Relaxed structures: amorphous Ge50Se36S14

A learned potential made each cell by melting and quenching, and DFT then relaxed it at 0 K.

A cell of the glass, with its volume free (50 Ge, 14 S and 36 Se atoms), relaxed in r2SCAN+rVV10:
100
Lattice="13.649 0 0 0 13.649 0 0 0 13.649" pbc="T T T"
Ge 4.651 6.968 0.125
Se 4.02 2.583 0.383
Se 7.475 1.801 0.493
S 10.506 8.238 0.474
Ge 5.169 10.89 0.46
Se 0.128 1.62 0.71
Se 9.879 4.356 0.715
Se 1.8 5.141 1.278
Ge 10.216 10.382 1.322
Ge 9.006 0.025 1.52
Ge 1.945 2.777 1.52
Se 3.639 12.896 1.503
Ge 13.037 12.168 1.693
Ge 12.014 5.136 1.865
Ge 5.638 1.454 2.228
Se 2.264 9.353 2.194
Ge 10.015 2.439 2.253
Ge 13.545 8.201 2.258
Ge 1.779 11.686 2.291
Ge 7.755 7.19 2.385
Se 5.356 7.304 2.672
S 12.197 10.223 2.679
Ge 6.445 11.179 2.735
Se 8.376 9.552 3.128
S 11.94 3.267 3.173
Se 12.196 13.508 3.486
Se 6.302 3.509 3.606
Se 7.525 13.155 3.584
S 2.168 2.26 3.789
Ge 8.711 3.633 3.988
Ge 0.048 5.391 4.328
Ge 8.77 6.085 4.341
Ge 4.151 13.271 4.399
Ge 0.546 0.596 4.52
S 1.843 12.296 4.541
S 4.999 10.862 4.56
Ge 5.039 5.629 4.693
Ge 2.429 4.509 4.755
Se 0.192 7.833 4.798
Se 10.717 7.358 4.913
Ge 2.269 9.231 4.96
Se 10.128 11.473 5.721
Ge 8.809 9.398 5.79
Se 3.683 7.478 6.09
Se 9.182 2.763 6.199
Se 7.278 6.319 6.196
Ge 6.769 1.836 6.335
Ge 6.405 10.584 6.426
Se 12.619 4.567 6.467
Se 13.536 0.932 6.677
S 3.968 0.283 6.862
Se 2.707 3.893 7.066
Ge 10.944 6.272 7.247
Ge 4.641 9.133 7.548
S 2.83 10.499 7.548
S 6.048 3.597 7.837
Ge 8.417 4.682 7.797
Se 13.16 10.033 7.78
Ge 10.985 10.928 7.841
Ge 5.578 12.578 7.754
Se 7.639 0.16 8.09
Ge 2.005 1.185 8.2
Ge 0.73 4.765 8.182
S 1.145 6.977 8.317
Ge 12.695 7.776 8.419
S 9.563 9.347 8.636
S 11.131 12.767 9.086
Ge 2.907 11.251 9.657
Se 1.161 12.748 9.667
Ge 5.938 2.834 9.974
Ge 4.657 8.406 9.969
Se 5.147 12.034 10.031
Se 7.918 6.555 10.277
Se 13.002 1.797 10.394
Se 11.559 5.092 10.442
Ge 7.676 1.02 10.495
Se 3.631 2.386 10.469
Se 4.034 6.157 10.486
Se 9.299 2.757 10.551
Ge 9.416 12.678 10.556
Ge 0.221 4.11 10.692
Ge 8.999 10.15 10.721
Ge 12.3 7.321 10.851
Ge 6.947 8.692 10.941
Ge 6.128 5.113 11.009
Se 2.869 9.46 11.19
Se 12.768 10.423 11.875
Ge 10.824 8.963 11.99
Ge 0.906 0.573 12.052
Ge 11.107 2.246 12.189
Ge 3.752 0.66 12.328
Ge 6.335 0.337 12.513
S 10.537 13.437 12.549
Se 0.349 7.209 12.554
Ge 12.67 12.586 12.828
Ge 13.541 4.938 13.324
Se 6.648 8.609 13.328
S 7.102 11.99 13.251
Se 6.219 5.018 13.44
Ge 8.415 6.534 13.617

A cell of the glass, with its volume free (50 Ge, 14 S and 36 Se atoms), relaxed in r2SCAN+rVV10:
100
Lattice="13.6511 0 0 0 13.6511 0 0 0 13.6511" pbc="T T T"
S 10.642 8.315 0.012
Se 11.094 1.751 0.077
S 0.999 13.171 0.155
Ge 3.271 13.088 0.334
Ge 8.027 0.137 0.445
S 6.62 1.942 0.38
Ge 0.349 4.446 0.513
Ge 2.665 7.046 0.507
S 6.457 12.072 0.583
Se 11.157 11.932 0.949
Ge 9.689 10.08 0.962
S 3.917 5.255 1.094
Ge 8.037 4.839 1.243
Se 12.177 5.463 1.648
Ge 3.219 1.449 1.857
Ge 2.328 3.819 2.039
Se 3.667 11.321 2.063
Ge 6.504 8.034 2.261
Se 1.555 8.066 2.343
Ge 5.54 2.092 2.417
Se 8.704 6.925 2.477
Ge 8.726 0.683 2.802
Ge 9.235 3.182 2.804
Ge 6.259 4.441 2.992
Ge 1.358 11.579 2.993
Ge 11.55 3.854 3.28
Ge 9.337 10.215 3.354
Se 6.887 10.082 3.547
Se 13.22 2.225 3.665
Ge 5.122 6.557 3.661
Se 2.145 0.378 3.798
Se 6.579 0.518 3.868
Ge 2.872 7.4 4.247
Ge 9.703 12.498 4.2
Se 2.751 3.869 4.378
Se 10.778 8.735 4.411
Ge 3.985 12.471 4.459
Se 12.069 12.547 4.494
Se 7.906 3.941 4.764
S 11.557 5.406 4.911
Ge 8.812 6.444 5.119
Ge 1.348 5.739 5.348
S 2.25 11.066 5.349
Ge 12.385 1.026 5.564
Ge 3.743 9.301 5.569
Se 6.298 7.162 5.725
Ge 12.482 9.972 5.9
Ge 6.292 9.629 6.091
Se 10.364 2.042 6.353
Se 8.767 12.324 6.385
Ge 11.365 4.222 6.79
Ge 4.173 0.173 6.95
S 12.636 7.751 7.132
Se 0.299 0.595 7.326
Ge 10.492 10.817 7.293
Se 6.455 1.233 7.532
Se 2.642 5.906 7.51
Se 6.118 4.678 7.689
S 13.301 3.888 7.755
Ge 3.308 8.24 7.829
Ge 13.548 11.74 8.111
Se 9.784 5.36 8.158
Se 9.097 9.025 8.155
S 4.362 12.001 8.246
Ge 10.874 7.521 8.49
Se 3.094 2.255 8.711
Se 5.525 8.487 8.928
Ge 12.319 2.012 8.95
Ge 0.539 6.777 8.979
Ge 6.51 12.708 8.968
Ge 5.505 2.849 9.094
Se 11.345 12.144 9.119
Ge 6.002 6.24 9.481
Se 1.784 8.816 9.518
Se 1.428 12.143 10.053
Se 9.127 1.32 10.335
Ge 1.992 3.902 10.438
Se 11.909 7.534 10.65
Ge 3.147 0.737 10.844
S 4.333 5.564 10.782
Se 0.346 1.83 10.927
Se 7.966 6.104 10.852
Se 5.726 0.294 11.083
Se 8.137 11.139 11.126
S 11.361 4.223 11.21
Ge 5.55 3.674 11.591
Ge 9.216 13.225 11.864
Ge 11.702 9.504 12.049
Ge 0.209 11.937 12.07
Ge 9.485 3.132 12.18
Ge 11.363 12.008 12.155
Ge 4.923 11.953 12.288
Se 3.33 2.847 12.351
Ge 12.665 3.043 12.538
S 0.225 9.772 12.702
S 1.054 6.15 12.843
Ge 6.641 5.697 12.893
Se 3.878 8.704 12.964
Ge 7.618 10.299 13.3
Ge 6.211 8.202 13.43

A cell of the glass, with its volume free (50 Ge, 14 S and 36 Se atoms), relaxed in r2SCAN+rVV10:
100
Lattice="13.6374 0 0 0 13.6374 0 0 0 13.6374" pbc="T T T"
Ge 3.593 7.103 0.848
Se 5.833 6.229 0.862
S 0.713 12.85 0.944
Se 7.731 11.882 1.001
S 4.381 11.467 1.113
Se 5.625 2.26 1.221
Ge 9.33 2.908 1.195
Ge 13.425 4.978 1.248
Ge 0.434 10.558 1.312
Ge 3.259 1.504 1.603
Se 11.372 1.463 1.607
Ge 6.5 9.463 1.602
Ge 9.668 10.644 1.721
Se 11.597 6.514 1.782
Se 8.879 8.52 2.176
Ge 2.748 10.485 2.345
Ge 5.426 4.426 2.43
Ge 10.088 4.805 2.709
Ge 4.518 13.142 2.7
Ge 12.805 3.055 2.805
Se 3.018 4.343 2.755
Se 3.515 8.309 2.997
Se 8.223 1.939 3.2
Ge 6.945 12.456 3.3
Se 10.807 11.808 3.437
Ge 12.456 8.8 3.607
S 8.511 5.889 3.819
Se 0.649 1.552 3.911
S 6.227 10.31 3.859
Se 3.029 11.99 4.294
S 11.479 3.997 4.356
Ge 6.993 4.209 4.467
S 0.316 7.064 4.52
Ge 8.996 12.798 4.743
S 0.147 10.555 4.822
Ge 9.865 1.626 5.039
Se 4.73 1.946 5.08
Se 5.064 5.984 5.146
Ge 3.381 4.146 5.218
Se 10.684 8.202 5.434
Ge 7.355 9.018 5.539
Ge 1.711 8.66 5.625
Ge 0.169 1.823 6.205
Ge 4.883 11.645 6.23
Ge 12.59 6.801 6.474
Se 8.531 11.151 6.589
S 5.251 9.338 6.735
Se 8.485 2.682 6.858
Ge 13.043 10.774 6.939
Se 1.95 0.467 7.026
Ge 6.098 2.32 6.956
Ge 10.658 9.991 7.027
Se 11.971 0.434 7.086
Se 13.575 3.991 7.072
Ge 5.173 6.217 7.614
S 2.717 6.288 7.686
Se 0.195 8.686 7.825
Ge 2.4 3.945 7.877
Ge 0.246 12.849 8.168
S 5.415 3.932 8.327
Se 3.477 11.488 8.312
Se 6.267 0.369 8.449
Se 8.214 7.436 8.414
Ge 11.052 2.341 8.617
Ge 5.28 9.917 9.099
Ge 9.736 9.222 9.221
Ge 3.935 0.292 9.548
Ge 10.63 5.81 9.488
S 9.616 0.735 9.678
Ge 7.613 2.053 9.859
Ge 1.598 6.9 9.913
Se 11.563 11.675 10.047
S 12.793 2.127 10.167
Ge 8.008 10.738 10.344
Ge 3.938 7.938 10.417
Ge 12.892 4.414 10.479
Se 11.406 8.021 10.547
Se 1.685 4.447 10.6
Ge 7.467 6.87 10.618
Se 1.34 10.286 10.687
Ge 0.14 12.351 10.688
S 5.37 6.162 10.824
Se 4.209 2.597 11.393
Se 9.008 5.235 11.406
Se 4.495 12.637 11.595
Ge 9.88 11.774 11.793
Ge 9.825 0.645 11.986
Se 7.759 8.865 12.018
Se 7.351 0.792 12.11
Ge 0.778 0.307 12.603
Ge 6.307 3.118 12.612
S 0.632 7.324 12.557
Ge 3.406 0.776 12.766
Ge 12.158 1.599 12.758
Ge 10.098 7.877 12.85
Se 3.948 8.939 12.771
Se 12.135 4.053 12.908
Ge 1.509 9.421 12.914
Ge 1.891 5.511 13.416
Se 11.113 10.368 13.409

A cell of the glass, with its volume free (50 Ge, 14 S and 36 Se atoms), relaxed in r2SCAN+rVV10:
100
Lattice="13.6108 0 0 0 13.6108 0 0 0 13.6108" pbc="T T T"
Ge 11.758 3.583 0.025
Se 5.742 7.414 0.055
Se 9.182 9.432 0.421
Ge 10.327 5.769 0.452
Se 5.559 11.468 0.527
Se 12.964 1.498 0.692
Ge 2.692 3.938 0.715
Se 6.671 1.855 0.83
Ge 6.738 4.481 0.803
Ge 4.53 9.327 0.794
Ge 9.054 1.687 0.963
Se 9.671 13.002 1.009
S 2.721 6.267 1.294
Ge 0.765 10.227 1.501
Ge 0.338 6.67 1.743
Se 1.793 12.485 1.677
Se 13.534 4.288 2.294
Ge 4.714 0.71 2.802
S 9.589 2.785 2.83
Se 3.678 3.118 2.873
Se 10.48 6.285 2.952
Ge 5.512 4.779 3.081
Se 3.88 9.059 3.065
Ge 3.814 6.631 3.272
Ge 9.779 8.665 3.324
Ge 11.828 13.11 3.38
Se 7.281 11.695 3.519
Se 7.341 8.12 3.593
Ge 1.545 12.704 3.996
Ge 9.99 0.991 4.214
Se 0.302 7.275 4.196
S 6.364 1.667 4.303
Ge 12.392 5.169 4.33
Ge 12.535 10.094 4.355
Se 0.039 0.869 4.582
S 3.57 13.325 4.81
Ge 7.805 13.571 4.864
Ge 6.913 9.915 5.067
S 1.006 10.917 5.188
Ge 2.26 6.297 5.277
S 11.068 11.773 5.25
Se 1.935 3.901 5.404
Ge 6.03 4.677 5.526
S 8.262 4.81 5.616
Ge 9.748 8.286 5.832
Se 4.811 10.189 6.141
S 10.368 2.022 6.171
Se 5.151 6.758 6.284
Ge 5.309 2.405 6.355
Se 12.086 8.652 6.528
Ge 3.088 1.017 6.758
S 8.415 9.968 6.772
Ge 0.427 0.2 7.054
Ge 8.758 6.377 7.146
Ge 7.699 13.549 7.347
Ge 11.954 12.288 7.351
Ge 1.085 3.77 7.603
Ge 10.137 0.333 7.716
Ge 1.929 7.067 7.663
S 13.191 2.223 7.936
Se 7 2.128 8.029
S 0.127 5.741 8.081
Ge 1.609 9.664 8.062
Ge 6.56 7.27 8.169
Ge 5.717 9.728 8.393
Ge 11.365 10.007 8.54
Se 3.658 12.926 8.495
Se 10.153 5.258 8.64
Ge 5.932 12.239 8.553
Se 2.978 3.438 9.093
Ge 3.343 5.847 9.388
Se 10.097 1.651 9.722
Se 3.529 9.26 9.751
S 13.461 9.512 9.791
Se 5.669 5.967 9.972
Se 13.506 13.426 10.143
Ge 10.498 7.243 10.151
Se 9.951 11.63 10.494
Se 6.467 13.096 10.81
Ge 12.944 6.365 10.906
Se 7.174 9.631 10.87
Ge 11.192 13.605 10.993
Ge 0.295 11.333 11.177
Se 12.702 3.886 11.309
Ge 2.771 10.915 11.363
Se 2.087 6.126 11.461
Ge 1.634 3.621 11.612
Se 8.689 6.237 11.597
Ge 5.6 2.271 12.026
Ge 10.94 9.421 12.214
Ge 4.542 12.47 12.155
Ge 8.06 11.54 12.286
Ge 7.74 8.167 12.595
Se 3.571 0.933 12.673
S 9.744 2.666 12.75
S 4.758 4.263 13.11
Se 12.178 7.202 13.15
Se 2.412 9.331 13.202
Ge 12.667 10.976 13.307
Ge 11.739 13.315 13.37

A cell of the glass, with its volume free (50 Ge, 14 S and 36 Se atoms), relaxed in r2SCAN+rVV10:
100
Lattice="13.6934 0 0 0 13.6934 0 0 0 13.6934" pbc="T T T"
Ge 6.812 8.562 0.06
S 13.074 10.624 0.115
Ge 13.162 3.353 0.203
Se 10.623 3.071 0.278
Ge 3.644 6.877 0.389
Ge 13.332 8.448 0.847
S 2.529 3.498 1.045
Ge 6.637 5.569 1.107
Se 13.536 0.973 1.151
Se 1.932 8.737 1.41
Ge 2.261 1.252 1.451
S 5.56 7.604 1.813
Ge 11.088 10.589 1.766
Se 9.261 0.052 2.006
S 5.683 0.984 2.002
Se 3.416 11.646 2.087
Ge 10.224 2.324 2.703
Ge 7.721 3.924 2.774
S 13.408 5.045 2.858
Se 12.114 8.579 2.855
Ge 1.835 4.326 3.008
Se 8.329 9.837 3.062
Ge 3.79 0.131 3.225
Ge 12.389 1.16 3.341
Ge 7.208 0.105 3.391
Se 3.389 6.03 3.582
Se 9.285 5.995 3.585
Ge 11.91 12.399 3.623
Ge 2.242 8.231 3.836
Ge 4.284 10.102 3.786
Ge 6.574 11.322 3.983
Se 5.956 3.775 4.469
Se 2.087 2.605 4.632
Ge 8.396 8.049 4.646
Ge 13.082 4.943 5.148
Ge 13.458 2.427 5.266
Se 10.145 12.804 5.278
Ge 1.652 13.005 5.296
Se 13.366 11.426 5.435
Ge 6.912 1.732 5.469
Ge 10.628 5.179 5.546
Ge 0.658 7.145 5.693
S 6.46 7.678 5.72
Se 10.261 2.867 5.911
Se 3.262 11.085 5.928
Se 10.057 8.778 6.159
Se 7.18 11.43 6.367
Se 4.832 0.952 6.506
Ge 3.703 4.479 6.633
Ge 7.241 5.372 6.654
Ge 11.917 12.837 6.888
Se 2.786 6.926 7.005
Ge 5.062 12.355 7.008
S 13.316 8.577 7.142
Ge 8.306 2.706 7.368
Ge 13.136 1.296 7.541
Ge 10.317 6.743 7.463
Ge 7.156 9.024 7.721
Se 1.514 13.654 7.731
Se 2.227 3.223 8.156
Se 9.021 0.554 8.33
Se 5.485 5.036 8.26
S 11.536 11.382 8.588
S 8.464 6.413 8.688
Ge 12.37 7.284 8.746
Se 4.858 9.057 8.663
S 0.009 5.496 8.939
Ge 0.929 11.376 8.976
Ge 1.857 6.729 9.219
Ge 4.922 11.34 9.236
Ge 8.451 4.126 9.663
Se 10.888 4.097 9.801
Ge 11.79 1.828 9.913
Se 5.406 1.427 10.109
Ge 7.577 0.432 10.193
Ge 3.168 3.149 10.299
S 3.061 11.923 10.274
Se 1.482 8.762 10.455
Ge 11.281 12.578 10.622
Ge 6.736 11.895 10.754
Ge 1.594 0.932 10.894
Se 3.123 5.639 10.924
Ge 12.874 8.354 10.99
S 8.103 10.19 10.968
Se 0.086 12.56 11.083
Ge 5.7 6.28 11.194
Se 13.653 2.734 11.451
Ge 11.648 10.298 11.966
Se 8.205 1.698 12.136
Se 4.797 8.439 12.346
Ge 5.55 1.337 12.677
Se 13.04 6.771 12.846
Ge 3.248 11.751 12.815
Se 5.77 12.351 12.906
S 2.782 0.509 12.969
Se 5.267 4.59 13.081
Se 10.172 8.785 13.097
Ge 10.154 0.694 13.319
Ge 8.456 10.55 13.29
S 8.075 6.653 13.452

A cell of the glass, with its volume free (50 Ge, 14 S and 36 Se atoms), relaxed in r2SCAN+rVV10:
100
Lattice="13.6142 0 0 0 13.6142 0 0 0 13.6142" pbc="T T T"
Ge 6.796 4.089 0.077
S 4.771 5.02 0.2
Ge 1.42 6.863 0.233
Se 1.373 3.003 0.343
Ge 9.117 6.991 0.292
Ge 12.641 7.819 0.569
Se 6.515 9.201 0.724
S 12.164 0.523 0.758
Ge 3.408 12.418 1.05
Ge 2.547 10.12 1.453
Se 9.623 11.754 1.472
Ge 3.459 2.076 1.562
Ge 12.056 2.769 1.936
Se 8.194 4.669 1.947
Se 0.196 10.237 1.896
S 5.526 12.567 1.909
Ge 4.737 6.504 2.017
Ge 9.509 2.622 2.053
Se 1.999 0.142 2.345
S 2.32 6.38 2.31
Ge 5.787 10.517 2.667
Ge 0.94 4.388 2.815
Se 12.119 6.449 2.839
Ge 10.077 7.817 2.759
Ge 6.115 1.569 3.482
Se 3.736 9.645 3.499
Se 8.535 1.176 3.719
Se 2.873 3.082 3.832
Ge 4.577 4.849 3.951
Se 12.67 1.67 4.135
Se 10.815 9.756 4.1
S 7.481 10.533 4.079
Ge 11.2 13.157 4.129
Ge 13.259 10.137 4.263
S 8.64 6.932 4.363
S 6.35 3.646 4.779
S 13.176 12.201 5.048
Ge 9.983 4.862 5.061
Ge 13.032 6.941 5.1
S 0.472 4.944 5.329
Ge 5.382 0.218 5.527
Ge 2.794 0.118 5.591
Se 3.835 6.138 5.799
Ge 12.335 3.401 5.948
Ge 0.959 8.82 5.906
Ge 6.597 11.627 5.905
Ge 9.366 8.265 6.251
Se 11.21 6.483 6.638
Ge 10.302 13.031 6.586
Se 5.407 9.619 6.687
S 2.241 11.776 6.781
Ge 6.26 3.379 7.137
Ge 8.522 4.494 7.136
Ge 3.904 4.243 7.231
Ge 2.523 2.061 7.389
Se 8.476 11.608 7.387
S 6.099 1.181 7.473
Se 12.714 9.458 7.517
S 0.238 2.58 7.647
Se 7.494 6.66 7.707
Se 10.115 1.517 7.776
Ge 12.17 11.914 7.947
Ge 3.802 10.748 7.976
Ge 0.516 4.995 8.573
Ge 0.552 13.264 8.82
S 9.958 4.566 8.902
Se 3.066 5.546 9.112
Ge 0.37 7.934 9.09
Se 5.036 12.271 9.366
Se 2.567 9.261 9.565
Ge 8.684 0.896 9.753
Se 2.737 1.763 9.815
Ge 8.773 6.279 9.833
Se 10.994 11.04 9.93
Ge 8.616 8.879 10.191
Se 5.902 3.231 10.294
Ge 1.357 11.372 10.454
Se 12.743 0.774 10.633
Ge 3.593 3.806 10.747
Se 6.231 8.226 10.83
Ge 10.632 13.188 10.814
Se 13.564 4.367 11.009
Ge 11.829 6.263 10.967
Ge 3.664 11.757 11.234
S 13.201 8.129 11.253
Ge 7.634 4.542 11.387
Se 9.483 2.845 11.455
Se 7.432 11.838 11.761
Ge 5.624 10.214 11.909
Ge 1.933 4.756 12.469
Se 9.877 9.027 12.466
Se 0.28 11.274 12.549
Se 3.879 0.001 12.649
Ge 0.45 0.224 12.806
Se 2.989 8.601 13.279
Ge 10.333 13.263 13.329
Se 11.258 5.739 13.393
Ge 8.894 1.626 13.508
Ge 8.393 10.57 13.508
Se 6.541 1.715 13.612
